Relaxed structures: P4mm BaTiO3(110) on P-421m BaSe3(100)

4 cells of BaTiO3(110) on 3 of BaSe3(100), with [001] along [001]; the film is strained by +4.7% and −2.5% in the plane and −0.4% along its normal. The learned potential PET-MAD placed the film on the substrate, for up to three pairs of terminations. DFT then relaxed up to 6 Å on each side of the interface, with the rest of the substrate held and the rest of the film rigid, and the same atoms of each slab alone.

The interface (49 Ba, 84 O, 63 Se and 28 Ti atoms), relaxed in r2SCAN+rVV10:
224
Lattice="4.2286 0 0 0 21.9226 0 0 0 60.48" pbc="T T F"
Se 2.107 2.006 7.807
Se 2.107 9.313 7.807
Se 2.107 16.621 7.807
Se 0.778 3.45 9.105
Se 0.778 10.758 9.105
Se 0.778 18.066 9.105
Ba 0.023 0.088 9.508
Ba 0.023 7.395 9.508
Ba 0.023 14.703 9.508
Se 2.08 4.957 10.501
Se 2.08 12.264 10.501
Se 2.08 19.572 10.501
Se 2.173 1.46 11.587
Se 2.173 8.767 11.587
Se 2.173 16.075 11.587
Ba 0.017 3.712 12.902
Ba 0.017 11.02 12.902
Ba 0.017 18.327 12.902
Se 3.495 0.042 12.984
Se 3.495 7.349 12.984
Se 3.495 14.657 12.984
Se 2.172 5.91 14.328
Se 2.172 13.218 14.328
Se 2.172 20.525 14.328
Se 2.056 2.256 15.187
Se 2.056 9.564 15.187
Se 2.056 16.871 15.187
Ba 0 0 16.584
Se 0.724 3.654 16.584
Ba 0 7.308 16.584
Se 0.724 10.961 16.584
Ba 0 14.615 16.584
Se 0.724 18.269 16.584
Se 2.056 5.051 17.982
Se 2.056 12.359 17.982
Se 2.056 19.666 17.982
Se 2.172 1.397 18.841
Se 2.172 8.705 18.841
Se 2.172 16.012 18.841
Se 3.504 0 20.238
Ba 0 3.654 20.238
Se 3.504 7.308 20.238
Ba 0 10.961 20.238
Se 3.504 14.615 20.238
Ba 0 18.269 20.238
Se 2.172 5.91 21.636
Se 2.172 13.218 21.636
Se 2.172 20.525 21.636
Se 2.056 2.256 22.494
Se 2.056 9.564 22.494
Se 2.056 16.871 22.494
Ba 0 0 23.892
Se 0.724 3.654 23.892
Ba 0 7.308 23.892
Se 0.724 10.961 23.892
Ba 0 14.615 23.892
Se 0.724 18.269 23.892
Se 2.056 5.051 25.289
Se 2.056 12.359 25.289
Se 2.056 19.666 25.289
Se 2.172 1.397 26.148
Se 2.172 8.705 26.148
Se 2.172 16.012 26.148
Ba 4.195 11.06 27.429
Se 3.487 7.266 27.503
Se 3.512 0.026 27.571
Ba 4.216 3.591 27.618
Se 3.486 14.611 27.582
Ba 0.027 18.261 27.554
Se 2.104 5.905 28.893
Se 2.183 13.201 28.992
Se 2.236 20.544 29.017
Se 1.977 9.584 29.539
Se 2.1 16.643 29.729
Se 2.027 2.288 30.063
Ba 4.087 7.559 30.907
Se 0.623 10.814 31.032
Se 0.654 17.923 31.084
Se 0.657 3.848 31.199
Ba 0.127 14.63 31.531
Ba 0.107 21.704 31.464
Se 1.924 5.528 32.389
Se 2.134 19.254 32.401
Se 2.1 11.733 32.616
O 2.261 15.063 33.083
O 2.217 0.045 33.3
O 2.148 8.407 33.4
O 2.034 2.856 33.714
Ba 4.074 1.686 34.575
Ti 1.935 9.643 34.646
Ba 4.12 7.049 34.7
O 0.115 9.842 34.735
Ba 4.194 18.079 34.694
O 0.097 20.795 34.729
Ti 1.879 4.197 34.781
O 0.138 15.314 34.815
Ti 1.958 15.285 34.835
Ti 1.917 20.975 34.769
O 0.046 4.364 34.876
Ba 4.155 12.517 34.88
O 2.189 16.784 35.969
O 2.171 19.407 36.039
O 2.111 0.296 36.129
O 2.13 5.846 36.091
O 2.14 11.279 36.112
O 2.162 13.9 36.058
O 2.132 8.515 36.156
O 2.118 3.054 36.329
O 0.09 1.617 37.545
Ba 4.107 4.377 37.543
O 0.1 7.114 37.51
Ti 1.925 7.073 37.498
Ba 4.132 9.805 37.5
Ti 1.946 12.511 37.54
O 0.114 12.586 37.536
O 0.135 18.073 37.465
Ti 1.949 18.113 37.487
Ba 4.114 20.833 37.508
Ti 1.898 1.662 37.564
Ba 4.134 15.329 37.554
O 2.131 0.22 38.933
O 2.123 5.727 38.913
O 2.137 8.497 38.939
O 2.142 11.229 38.922
O 2.142 13.979 38.909
O 2.137 16.694 38.868
O 2.141 19.427 38.881
O 2.124 2.958 38.996
Ba 4.126 1.619 40.317
O 0.105 4.359 40.318
Ti 1.929 4.36 40.318
Ba 4.126 7.1 40.317
O 0.105 9.839 40.318
Ti 1.929 9.841 40.318
Ba 4.126 12.581 40.317
O 0.105 15.32 40.318
Ti 1.929 15.321 40.318
Ba 4.126 18.061 40.317
O 0.105 20.801 40.318
Ti 1.929 20.802 40.318
O 2.132 0.249 41.716
O 2.131 2.989 41.718
O 2.132 5.73 41.716
O 2.131 8.47 41.718
O 2.132 11.211 41.716
O 2.131 13.951 41.718
O 2.132 16.691 41.716
O 2.131 19.431 41.718
O 0.105 1.618 43.118
Ti 1.929 1.62 43.117
Ba 4.126 4.36 43.117
O 0.105 7.099 43.118
Ti 1.929 7.1 43.117
Ba 4.126 9.84 43.117
O 0.105 12.58 43.118
Ti 1.929 12.581 43.117
Ba 4.126 15.321 43.117
O 0.105 18.06 43.118
Ti 1.929 18.062 43.117
Ba 4.126 20.802 43.117
O 2.131 0.249 44.518
O 2.132 2.99 44.516
O 2.131 5.73 44.518
O 2.132 8.47 44.516
O 2.131 11.21 44.518
O 2.132 13.951 44.516
O 2.131 16.691 44.518
O 2.132 19.432 44.516
Ba 4.126 1.619 45.916
O 0.105 4.359 45.917
Ti 1.929 4.36 45.917
Ba 4.126 7.1 45.916
O 0.105 9.839 45.917
Ti 1.929 9.841 45.917
Ba 4.126 12.581 45.916
O 0.105 15.32 45.917
Ti 1.929 15.321 45.917
Ba 4.126 18.061 45.916
O 0.105 20.801 45.917
Ti 1.929 20.802 45.917
O 2.132 0.249 47.315
O 2.131 2.989 47.317
O 2.132 5.73 47.315
O 2.131 8.47 47.317
O 2.132 11.211 47.315
O 2.131 13.951 47.317
O 2.132 16.691 47.315
O 2.131 19.431 47.317
O 0.115 1.614 48.742
Ti 1.917 1.582 48.736
Ba 4.114 4.364 48.684
O 0.115 7.095 48.742
Ti 1.917 7.063 48.736
Ba 4.114 9.844 48.684
Ti 1.917 12.543 48.736
O 0.115 12.576 48.742
Ba 4.114 15.325 48.684
Ti 1.917 18.024 48.736
O 0.115 18.056 48.742
Ba 4.114 20.806 48.684
O 2.109 3.104 49.975
O 2.109 8.585 49.975
O 2.109 14.066 49.975
O 2.109 19.546 49.975
O 2.187 0.446 50.253
O 2.187 5.926 50.253
O 2.187 11.407 50.253
O 2.187 16.887 50.253
Ti 1.929 4.239 51.375
O 0.1 4.494 51.447
Ti 1.929 9.72 51.375
O 0.1 9.975 51.447
Ti 1.929 15.2 51.375
O 0.1 15.456 51.447
Ti 1.929 20.681 51.375
O 0.1 20.936 51.447
Ba 4.139 1.721 51.74
Ba 4.139 7.201 51.74
Ba 4.139 12.682 51.74
Ba 4.139 18.163 51.74
O 2.135 3.069 52.675
O 2.135 8.55 52.675
O 2.135 14.03 52.675
O 2.135 19.511 52.675

The strained slab of P4mm BaTiO3(110) alone (28 Ba, 84 O and 28 Ti atoms), relaxed in r2SCAN+rVV10:
140
Lattice="4.2286 0 0 0 21.9226 0 0 0 33.6" pbc="T T F"
O 2.137 3.098 7.261
O 2.137 8.578 7.261
O 2.137 14.059 7.261
O 2.137 19.54 7.261
Ba 4.155 1.757 8.187
Ba 4.155 7.238 8.187
Ba 4.155 12.719 8.187
Ba 4.155 18.199 8.187
Ti 1.939 4.278 8.547
O 0.101 4.523 8.483
Ti 1.939 9.759 8.547
O 0.101 10.004 8.483
Ti 1.939 15.239 8.547
O 0.102 15.484 8.483
Ti 1.939 20.72 8.547
O 0.102 20.965 8.483
O 2.18 0.506 9.638
O 2.18 5.987 9.638
O 2.18 11.468 9.638
O 2.18 16.948 9.638
O 2.104 3.164 9.964
O 2.104 8.645 9.964
O 2.104 14.126 9.964
O 2.104 19.606 9.964
Ti 1.919 1.615 11.18
O 0.114 1.658 11.165
Ba 4.124 4.401 11.23
O 0.114 7.139 11.165
Ti 1.919 7.095 11.18
Ba 4.124 9.882 11.23
O 0.114 12.619 11.165
Ti 1.919 12.576 11.18
Ba 4.124 15.363 11.23
O 0.114 18.1 11.165
Ti 1.919 18.057 11.18
Ba 4.124 20.843 11.23
O 2.119 0.261 12.548
O 2.119 5.741 12.548
O 2.119 11.222 12.548
O 2.119 16.703 12.548
O 2.14 3.003 12.637
O 2.14 8.483 12.637
O 2.14 13.964 12.637
O 2.14 19.445 12.637
Ba 4.125 1.623 13.993
O 0.104 4.363 13.994
Ti 1.929 4.364 13.994
Ba 4.125 7.104 13.993
O 0.104 9.843 13.994
Ti 1.929 9.845 13.994
Ba 4.125 12.585 13.993
O 0.104 15.324 13.994
Ti 1.929 15.325 13.994
Ba 4.125 18.065 13.993
O 0.104 20.805 13.994
Ti 1.929 20.806 13.994
O 2.131 0.253 15.393
O 2.13 2.993 15.395
O 2.131 5.734 15.393
O 2.13 8.474 15.395
O 2.131 11.215 15.393
O 2.13 13.955 15.395
O 2.131 16.695 15.393
O 2.13 19.435 15.395
O 0.104 1.622 16.794
Ti 1.929 1.623 16.793
Ba 4.125 4.364 16.793
O 0.104 7.103 16.794
Ti 1.929 7.104 16.793
Ba 4.125 9.844 16.793
O 0.104 12.584 16.794
Ti 1.929 12.585 16.793
Ba 4.125 15.325 16.793
O 0.104 18.064 16.794
Ti 1.929 18.066 16.793
Ba 4.125 20.806 16.793
O 2.13 0.253 18.194
O 2.131 2.994 18.192
O 2.13 5.734 18.194
O 2.131 8.474 18.192
O 2.13 11.214 18.194
O 2.131 13.955 18.192
O 2.13 16.695 18.194
O 2.131 19.436 18.192
Ba 4.125 1.623 19.592
O 0.104 4.363 19.593
Ti 1.929 4.364 19.593
Ba 4.125 7.104 19.592
O 0.104 9.843 19.593
Ti 1.929 9.845 19.593
Ba 4.125 12.585 19.592
O 0.104 15.324 19.593
Ti 1.929 15.325 19.593
Ba 4.125 18.065 19.592
O 0.104 20.805 19.593
Ti 1.929 20.806 19.593
O 2.131 0.253 20.991
O 2.13 2.993 20.993
O 2.131 5.734 20.991
O 2.13 8.474 20.993
O 2.131 11.215 20.991
O 2.13 13.955 20.993
O 2.131 16.695 20.991
O 2.13 19.435 20.993
O 0.114 1.618 22.418
Ti 1.917 1.586 22.412
Ba 4.113 4.368 22.361
O 0.114 7.099 22.418
Ti 1.917 7.066 22.412
Ba 4.113 9.848 22.361
Ti 1.917 12.547 22.412
O 0.114 12.58 22.418
Ba 4.113 15.329 22.361
Ti 1.917 18.028 22.412
O 0.114 18.06 22.418
Ba 4.113 20.81 22.361
O 2.109 3.108 23.651
O 2.109 8.589 23.651
O 2.109 14.07 23.651
O 2.109 19.55 23.651
O 2.186 0.45 23.929
O 2.186 5.93 23.929
O 2.186 11.411 23.929
O 2.186 16.891 23.929
Ti 1.928 4.243 25.051
O 0.099 4.498 25.123
Ti 1.928 9.724 25.051
O 0.099 9.979 25.123
Ti 1.928 15.204 25.051
O 0.099 15.46 25.123
Ti 1.928 20.685 25.051
O 0.099 20.94 25.123
Ba 4.138 1.725 25.416
Ba 4.138 7.205 25.416
Ba 4.138 12.686 25.416
Ba 4.138 18.166 25.416
O 2.134 3.073 26.351
O 2.134 8.554 26.351
O 2.134 14.034 26.351
O 2.134 19.515 26.351
